Relaxed crystal structures

S8O (P-1), relaxed in r2SCAN+D4:
{"group": "P-1", "cell": {"a": 8.282, "b": 7.796, "c": 8.316, "alpha": 75.14, "beta": 95.73, "gamma": 60.67}, "sites": [["S", "2i", 1.022, 0.0387, 0.2089], ["S", "2i", 0.3357, 0.8035, 0.3362], ["S", "2i", 0.4589, 0.9069, 0.1767], ["S", "2i", 0.5688, 1.0538, 0.2855], ["S", "2i", 0.3747, 0.3697, 0.1834], ["S", "2i", 0.2053, 0.4478, 0.3494], ["S", "2i", -0.0527, 0.488, 0.2444], ["S", "2i", 0.9339, 0.2402, 0.3711], ["O", "2i", 1.0137, 0.1738, 0.0443]]}

S3O4Cl6 (C2), relaxed in r2SCAN+D4:
{"group": "C2", "cell": {"a": 15.242, "b": 6.419, "c": 6.144, "beta": 100.8}, "sites": [["S", "2a", 0, 0, 0], ["S", "4c", 0.161, -0.0439, 0.8262], ["O", "4c", 0.0754, 0.1186, 0.1157], ["O", "4c", 0.0349, 0.8552, 0.8358], ["Cl", "4c", 0.3043, 0.0437, 0.863], ["Cl", "4c", 0.1654, 0.7475, 0.5832], ["Cl", "4c", 0.1162, 0.2075, 0.6454]]}

S2O3Cl4 (P1), relaxed in r2SCAN+D4:
{"group": "P1", "cell": {"a": 7.284, "b": 5.828, "c": 5.858, "alpha": 77.32, "beta": 97.58, "gamma": 56.78}, "sites": [["S", "1a", 0, 0, 0], ["S", "1a", 0.3052, 1.1898, 0.4143], ["O", "1a", 0.2237, -0.0707, 0.1044], ["O", "1a", -0.0108, 0.755, 0.0352], ["O", "1a", 0.8065, 0.2559, 0.0282], ["Cl", "1a", 0.5268, 0.7973, -0.3211], ["Cl", "1a", 0.5147, 0.2003, 0.2327], ["Cl", "1a", 0.2579, 0.4574, 0.6021], ["Cl", "1a", 0.9434, 0.1475, 0.6121]]}

(SCl3)2(S2O7) (C2), relaxed in r2SCAN+D4:
{"group": "C2", "cell": {"a": 9.262, "b": 9.231, "c": 8.782, "beta": 105.98}, "sites": [["S", "4c", 0.1159, 0, 0.1505], ["S", "4c", 0.7144, 0.9128, 0.2215], ["O", "2a", 0, 0.0841, 0], ["O", "4c", 0.0224, 0.9356, 0.2406], ["O", "4c", 0.1941, 0.8933, 0.0799], ["O", "4c", 0.2092, 0.1184, 0.228], ["Cl", "4c", 0.7123, 0.1248, 0.1706], ["Cl", "4c", 0.8066, 0.909, 0.4554], ["Cl", "4c", 0.494, 0.8898, 0.202]]}

S2OCl6 (P1), relaxed in r2SCAN+D4:
{"group": "P1", "cell": {"a": 5.219, "b": 6.402, "c": 8.269, "alpha": 84.01, "beta": 72.64, "gamma": 96.73}, "sites": [["S", "1a", 0, 0, 0], ["S", "1a", -0.062, 0.6159, 0.6429], ["O", "1a", 0.6752, 0.6303, 0.6236], ["Cl", "1a", 0.7103, 0.6297, 0.0376], ["Cl", "1a", 0.2403, 0.3005, 0.9224], ["Cl", "1a", 0.3154, 0.8346, 0.0154], ["Cl", "1a", 0.8107, 0.0281, 0.2448], ["Cl", "1a", 0.1764, 0.5248, 0.4182], ["Cl", "1a", 0.1433, 0.937, 0.6028]]}

SOCl3 (P1), relaxed in r2SCAN+D4:
{"group": "P1", "cell": {"a": 5.239, "b": 5.97, "c": 9.843, "alpha": 92.16, "beta": 65.73, "gamma": 109.17}, "sites": [["S", "1a", 0, 0, 0], ["S", "1a", 0.8557, 0.9006, 0.6038], ["O", "1a", 0.573, 0.8522, 0.6014], ["O", "1a", -0.118, 0.8214, 0.7306], ["Cl", "1a", 0.5532, 0.6298, 0.1398], ["Cl", "1a", 0.362, 0.2895, 0.8513], ["Cl", "1a", 0.2514, 0.8415, 0.0485], ["Cl", "1a", 0.8648, 0.1824, 0.175], ["Cl", "1a", 0.0748, 0.2574, 0.5563], ["Cl", "1a", 0.1157, 0.7858, 0.4206]]}

SOCl3 (P1), relaxed in r2SCAN:
{"group": "P1", "cell": {"a": 5.343, "b": 6.073, "c": 10.326, "alpha": 92.17, "beta": 65.16, "gamma": 108.96}, "sites": [["S", "1a", 0, 0, 0], ["S", "1a", 0.8735, 0.9082, 0.6057], ["O", "1a", 0.597, 0.8584, 0.6026], ["O", "1a", 0.8975, 0.8287, 0.7266], ["Cl", "1a", 0.5473, 0.6492, 0.1416], ["Cl", "1a", 0.3676, 0.2753, 0.8529], ["Cl", "1a", 0.2362, 0.8501, 0.0593], ["Cl", "1a", 0.8601, 0.1975, 0.1559], ["Cl", "1a", 0.0812, 0.2602, 0.5642], ["Cl", "1a", 0.1374, 0.8023, 0.4281]]}

SOCl3 (P1), relaxed in r2SCAN+D4:
{"group": "P1", "cell": {"a": 5.307, "b": 5.866, "c": 8.855, "alpha": 83.52, "beta": 77.78, "gamma": 74.09}, "sites": [["S", "1a", 0, 0, 0], ["S", "1a", 0.1263, 0.6466, 0.3962], ["Cl", "1a", 0.0625, 0.2338, 0.8229], ["Cl", "1a", 0.2375, 0.951, 0.3927], ["Cl", "1a", 0.3622, 0.6734, 0.8528], ["Cl", "1a", 0.72, 0.8562, 0.9441], ["Cl", "1a", 0.7295, 0.242, 0.1557], ["Cl", "1a", 0.8066, 0.6925, 0.5697], ["O", "1a", 0.0386, 0.6459, 0.2548], ["O", "1a", 0.3313, 0.4555, 0.4433]]}
